Relaxed surfaces of MgRhCoS4 (Imma)

Miller indices refer to the conventional cell with roughly a = 7.0 Å, b = 7.0 Å, c = 9.9 Å. A slab's termination, or an adsorbate's site, needn't be the most stable one. Unless it was free, the lattice is the bulk crystal's, which may come from another functional.

A (110) slab (12 Co, 12 Mg, 12 Rh and 48 S atoms), relaxed in r2SCAN with the first 30 atoms held:
84
Lattice="7.03 0 0 0.0157 14.0601 0 0 0 29.2403" pbc="T T F"
Mg 3.52 1.718 12.137
Mg 3.528 8.748 12.137
S 7.022 3.696 13.186
S 7.019 6.747 13.248
S 7.03 10.726 13.186
S 7.027 13.777 13.248
Rh 1.806 5.23 13.378
Co 5.321 5.23 13.378
Rh 1.814 12.26 13.378
Co 5.329 12.26 13.378
S 3.622 3.713 13.508
S 3.63 10.743 13.508
S 3.62 6.764 13.571
S 3.628 13.794 13.571
Mg 0.084 1.712 14.62
Mg 0.092 8.742 14.62
S 2.089 5.248 15.732
S 5.14 5.242 15.67
S 2.097 12.278 15.732
S 5.148 12.272 15.67
Rh 3.604 3.43 15.862
Co 3.608 6.945 15.862
Rh 3.612 10.46 15.862
Co 3.616 13.975 15.862
S 5.119 1.612 15.992
S 5.127 8.642 15.992
S 2.068 1.618 16.054
S 2.076 8.648 16.054
Mg 0.094 5.148 17.104
Mg 0.102 12.178 17.104
Mg 1.445 5.33 8.05
S 3.211 3.45 8.164
S 3.247 7.199 8.271
S 3.355 0.432 8.409
S 3.371 10.22 8.379
S 6.957 0.38 8.529
Rh 5.167 1.904 8.528
S 0.018 7.279 8.48
Rh 5.183 8.775 8.537
Co 1.633 1.847 8.616
S 7.025 3.396 8.588
Co 1.658 8.826 8.632
S 6.981 10.3 8.623
Mg 3.502 12.343 9.546
Mg 3.72 5.271 9.684
S 5.525 1.863 10.748
S 1.474 1.824 10.759
S 5.54 8.834 10.755
S 1.483 8.87 10.769
Rh 6.997 0.03 10.91
Co 0.016 3.515 10.913
Rh 0.02 7.056 10.909
Co 7.012 10.54 10.916
S 1.569 5.216 10.99
S 1.5 12.253 11.009
S 5.556 5.218 11.132
S 5.472 12.252 11.081
S 3.588 0.141 18.108
S 3.594 3.15 18.217
S 3.598 7.101 18.155
Co 1.88 1.634 18.316
Rh 5.434 1.633 18.324
Co 1.892 8.637 18.339
Rh 5.436 8.635 18.339
S 3.6 10.187 18.273
S 0.207 0.132 18.492
S 0.208 3.107 18.471
S 0.207 7.143 18.495
S 0.21 10.124 18.488
Mg 3.673 12.391 19.579
Mg 3.678 5.128 19.671
S 1.698 1.582 20.615
Co 0.197 3.256 20.607
Co 0.196 10.296 20.633
S 5.733 1.578 20.714
Rh 0.191 6.742 20.712
S 1.724 8.632 20.664
Rh 0.218 13.873 20.712
S 5.685 8.644 20.767
S 1.63 4.955 20.915
S 5.762 4.955 20.869
S 5.648 11.898 20.941
S 1.766 11.875 21.011
Mg 3.702 10.049 21.087

A (103) slab (16 Co, 16 Mg, 16 Rh and 64 S atoms), relaxed in r2SCAN:
112
Lattice="12.0734 0 0 4.1878 13.5906 0 0 0 26.3078" pbc="T T F"
S 13.307 6.898 7.719
S 14.416 10.567 7.723
S 10.474 0.797 7.873
S 11.353 3.636 7.868
S 5.192 4.024 7.994
S 7.189 10.76 8.064
S 4.043 0.647 8.154
Mg 2.819 4.944 8.256
S 6.135 7.375 8.317
Mg 4.74 11.317 8.264
Rh 5.932 1.894 8.697
Rh 9.044 12.1 8.706
Rh 7.023 5.286 8.761
Rh 8.031 8.662 8.757
Mg 13.359 12.43 8.845
Co 12.175 1.835 8.864
Co 9.955 2.515 8.932
Mg 11.417 5.957 8.895
Co 14.597 8.493 8.894
S 10.004 9.955 9.013
S 7.933 3.119 9.264
S 8.986 6.554 9.413
S 10.991 13.332 9.351
S 1.984 2.881 9.507
S 5.268 13.509 9.485
S 3.395 6.697 9.835
S 4.255 9.502 9.813
Co 3.045 0.939 10.171
Co 5.282 7.654 10.44
S 8.338 12.679 10.741
S 5.024 1.848 10.753
S 11.191 2.154 10.816
S 13.547 8.813 10.799
S 6.404 5.758 10.878
S 7.256 8.598 10.857
Mg 11.153 9.578 11.067
S 12.265 5.605 11.214
S 14.264 12.254 11.15
Mg 8.878 2.856 11.471
Co 6.029 0.003 11.572
Rh 13.098 3.444 11.645
Rh 16.181 13.58 11.604
Co 8.253 6.761 11.657
Rh 2.15 6.803 11.804
Rh 3.138 10.149 11.766
Mg 7.095 10.845 11.766
Mg 5.104 3.991 11.995
S 1.883 1.266 12.144
S 4.109 8.043 12.39
S 11.222 11.678 12.392
S 7.903 0.944 12.502
S 10.132 7.794 12.471
S 4.867 11.555 12.546
S 2.827 4.668 12.606
S 9.239 4.934 12.584
Co 13.158 12.63 13.114
Co 11.182 5.912 13.194
S 10.914 0.018 13.724
S 5.252 0.283 13.702
S 12.25 4.008 13.806
S 7.4 6.986 13.762
S 14.208 10.748 13.837
S 13.118 6.864 13.915
S 8.157 10.498 13.918
S 6.196 3.685 14.163
Mg 2.975 0.96 14.313
Mg 5.172 7.697 14.542
Rh 9.128 8.392 14.542
Rh 10.116 11.739 14.504
Rh 7.054 1.507 14.663
Co 2.05 4.948 14.736
Rh 8.159 4.962 14.704
Co 4.014 11.78 14.651
Mg 11.274 2.095 14.836
S 12.075 12.937 15.094
S 10.076 6.288 15.158
Mg 13.187 8.964 15.241
S 5.862 12.784 15.43
S 8.961 2.798 15.491
S 10.793 9.729 15.509
S 5.01 9.944 15.451
S 3.055 3.104 15.554
S 3.928 5.863 15.567
Co 6.985 10.888 15.868
Co 5.034 4.012 16.136
S 8.012 9.039 16.495
S 8.872 11.844 16.472
S 6.095 2.07 16.801
S 6.999 5.032 16.823
S 15.354 11.988 16.894
S 12.219 1.832 17.044
S 13.349 5.21 16.956
S 14.336 8.587 17.295
Co 10.197 2.437 17.375
Co 7.977 3.116 17.444
Co 9.743 10.048 17.414
Mg 12.923 12.585 17.413
Mg 10.981 6.111 17.462
Rh 5.243 13.256 17.546
Rh 2.147 3.057 17.611
Rh 3.222 6.441 17.602
Rh 4.235 9.88 17.55
Mg 7.526 7.225 18.043
S 6.132 11.167 17.99
Mg 5.26 0.007 18.051
S 4.036 4.304 18.153
S 5.078 7.782 18.244
S 2.887 0.927 18.314
S 8.799 1.315 18.44
S 9.678 4.154 18.435
S 9.923 7.975 18.585
S 11.033 11.643 18.589

A (110) slab (6 Co, 6 Mg, 6 Rh and 24 S atoms), relaxed in r2SCAN with the first 14 atoms held:
42
Lattice="7.03 0 0 -0.0079 7.03 0 0 0 28.1907" pbc="T T F"
Mg 5.308 3.518 12.137
S 0.275 7.012 13.248
S 3.326 7.018 13.186
Rh 1.798 1.8 13.378
Co 1.794 5.315 13.378
S 3.313 3.618 13.508
S 0.262 3.612 13.571
Mg 5.318 0.082 14.62
S 1.779 2.083 15.732
S 1.782 5.134 15.67
Co 0.081 3.6 15.862
Rh 3.596 3.6 15.862
S 5.413 5.117 15.992
S 5.41 2.066 16.054
S 3.684 3.176 8.226
Mg 1.707 1.251 8.296
S 6.773 3.189 8.294
Rh 5.21 5.041 8.507
S 6.72 6.912 8.457
Co 5.217 1.56 8.601
S 3.707 6.907 8.571
Mg 1.746 3.714 9.643
S 5.202 1.461 10.765
S 5.201 5.505 10.768
S 1.813 1.534 10.928
Co 3.522 7.008 10.908
Rh 6.993 7.008 10.902
S 1.812 5.524 11.124
Mg 1.866 0.07 17.155
S 3.866 3.59 18.214
S 6.946 3.594 18.157
Co 5.391 1.888 18.326
Rh 5.39 5.43 18.337
S 3.915 0.207 18.463
S 6.867 0.214 18.48
Mg 1.882 3.659 19.703
Co 3.671 0.182 20.581
S 5.343 1.706 20.614
Rh 0.136 0.185 20.678
S 5.332 5.692 20.726
S 1.991 1.611 20.935
S 1.979 5.758 20.853

A (001) slab (12 Co, 12 Mg, 12 Rh and 48 S atoms), relaxed in r2SCAN with the first 30 atoms held:
84
Lattice="7.1106 0 0 0 13.8813 0 0 0 29.2613" pbc="T T F"
Mg 1.778 3.47 12.144
Mg 1.778 10.411 12.144
S 3.83 0 13.242
S 6.836 0 13.242
S 3.83 6.941 13.242
S 6.836 6.941 13.242
Co 5.333 1.735 13.362
Co 5.333 5.205 13.362
Co 5.333 8.676 13.362
Co 5.333 12.146 13.362
S 3.83 3.47 13.481
S 6.836 3.47 13.481
S 3.83 10.411 13.481
S 6.836 10.411 13.481
Mg 1.778 0 14.58
Mg 1.778 6.941 14.58
S 5.333 1.917 15.636
S 5.333 5.024 15.636
S 5.333 8.857 15.636
S 5.333 11.964 15.636
Rh 0 3.47 15.849
Rh 3.555 3.47 15.849
Rh 0 10.411 15.849
Rh 3.555 10.411 15.849
S 1.778 1.917 16.062
S 1.778 5.024 16.062
S 1.778 8.857 16.062
S 1.778 11.964 16.062
Mg 5.333 0 17.118
Mg 5.333 6.941 17.118
S 0.237 10.613 8.264
S 3.318 10.613 8.264
Mg 5.333 12.627 8.267
S 0.273 0.059 8.441
S 3.282 0.059 8.441
S 0.358 3.55 8.357
S 3.197 3.55 8.357
S 0.32 7.029 8.493
S 3.236 7.029 8.493
Co 1.778 1.881 8.579
Co 1.778 5.296 8.578
Co 1.778 8.715 8.567
Co 1.778 12.235 8.557
Mg 5.333 3.487 9.507
Mg 5.333 10.134 9.543
S 1.778 1.539 10.711
S 1.778 5.433 10.707
S 1.778 8.472 10.703
S 1.778 12.383 10.698
Rh 0.014 0.016 10.88
Rh 3.541 0.016 10.88
Rh 0.02 6.933 10.898
Rh 3.536 6.933 10.898
S 5.333 12.29 10.999
S 5.333 1.577 11.078
S 5.333 5.375 11.08
S 5.333 8.451 11.136
S 0.271 3.47 18.188
S 3.284 3.47 18.188
Co 1.778 1.764 18.312
Co 1.778 5.177 18.312
Co 1.778 8.56 18.328
S 0.22 10.411 18.276
S 3.335 10.411 18.276
Co 1.778 12.261 18.329
S 0.313 0.068 18.462
S 3.242 0.068 18.462
S 0.313 6.872 18.464
S 3.242 6.872 18.464
Mg 5.333 3.47 19.54
Mg 5.333 10.408 19.735
Mg 1.778 10.41 20.24
S 1.778 1.725 20.594
S 1.778 5.214 20.595
Rh 3.565 0.155 20.68
Rh 7.101 0.155 20.68
Rh 3.565 6.784 20.682
Rh 7.101 6.784 20.682
S 1.778 8.225 20.737
S 1.778 12.595 20.737
S 5.333 1.599 20.963
S 5.333 5.34 20.965
S 5.333 8.358 20.971
S 5.333 12.463 20.965

A (121) slab (16 Co, 16 Mg, 16 Rh and 64 S atoms), relaxed in r2SCAN:
112
Lattice="12.0734 0 0 3.9808 13.4848 0 0 0 26.4017" pbc="T T F"
S 7.853 2.923 7.638
S 8.94 6.837 7.583
S 11.868 12.701 7.731
S 11.051 9.792 7.821
S 3.019 2.924 8.08
S 4.897 9.615 8.062
Mg 5.461 2.283 8.232
Mg 7.274 8.635 8.231
S 5.972 12.824 8.179
S 3.984 6.148 8.328
Rh 1.212 1.514 8.707
Rh 9.989 11.689 8.721
Co 2.203 4.884 8.849
Rh 7.677 5.11 8.832
Rh 3.106 8.266 8.768
Co 4.19 11.619 8.798
Mg 8.97 1.158 8.857
Mg 10.817 7.553 8.916
Co 12.31 11.048 8.912
S 12.387 3.672 9.106
S 11.345 0.221 9.279
S 13.249 6.901 9.336
S 14.324 10.441 9.308
S 8.063 10.62 9.533
S 5.021 0.171 9.574
S 5.928 4.031 9.843
S 6.815 6.94 9.92
Co 7.033 12.567 10.185
Co 4.918 5.901 10.435
S 1.955 0.937 10.722
S 10.935 11.423 10.826
S 5.085 11.601 10.76
S 8.683 4.822 10.857
S 2.974 4.903 10.852
S 3.795 7.795 10.859
Mg 11.084 3.972 11.095
S 7.985 1.293 11.167
S 9.878 7.895 11.235
Mg 13.227 10.635 11.475
Co 6.12 0.019 11.616
Rh 9.057 10.077 11.65
Rh 3.999 13.482 11.619
Rh 13.956 6.776 11.697
Rh 7.043 3.416 11.785
Co 7.98 6.747 11.816
Mg 3.07 2.732 11.907
Mg 4.962 9.54 12.108
S 8.213 12.267 12.157
S 6.097 5.548 12.395
S 5.326 1.956 12.489
S 11.022 1.956 12.543
S 7.259 8.786 12.547
S 11.997 5.725 12.553
S 14.124 12.517 12.598
S 12.902 8.654 12.739
Co 9.089 0.94 13.162
Co 10.96 7.608 13.239
S 11.128 13.379 13.662
S 8.052 2.823 13.849
S 9.906 9.516 13.804
S 2.65 6.592 13.912
S 9.027 6.592 13.859
S 4.698 13.247 13.855
S 1.878 3 14.007
S 3.743 9.765 14.245
Mg 6.994 12.492 14.293
Mg 4.905 5.816 14.495
Co 12.069 1.801 14.585
Rh 13.006 5.132 14.617
Rh 6.093 1.771 14.705
Co 13.928 8.529 14.786
Rh 7.957 8.551 14.782
Rh 14.973 11.956 14.752
Mg 10.803 11.398 14.927
S 10.171 0.653 15.167
S 12.064 7.255 15.235
Mg 8.965 4.576 15.307
S 4.181 0.753 15.543
S 5.002 3.645 15.549
S 11.366 3.726 15.544
S 6.871 10.432 15.641
S 13.095 10.61 15.576
S 6.02 7.611 15.679
Co 3.057 2.647 15.967
Co 4.923 9.466 16.217
S 1.161 1.608 16.481
S 2.047 4.517 16.559
S 2.954 8.377 16.828
S 3.894 11.412 16.868
S 6.8 1.647 17.066
S 8.703 8.327 17.123
S 9.706 11.592 17.093
S 7.662 4.876 17.296
Mg 9.231 0.995 17.486
Mg 11.079 7.39 17.545
Co 11.719 10.985 17.49
Rh 4.87 0.282 17.634
Rh 12.372 3.438 17.57
Co 5.773 3.664 17.552
Co 7.767 10.414 17.604
Rh 6.764 7.034 17.694
Rh 14.041 10.343 17.681
S 3.991 2.4 18.074
Mg 2.515 6.265 18.17
S 5.985 9.209 18.222
Mg 4.682 13.398 18.171
S 4.957 5.624 18.322
S 7.059 12.418 18.34
S 12.979 12.241 18.581
S 12.162 9.332 18.671
S 11.109 1.711 18.818
S 12.196 5.625 18.764
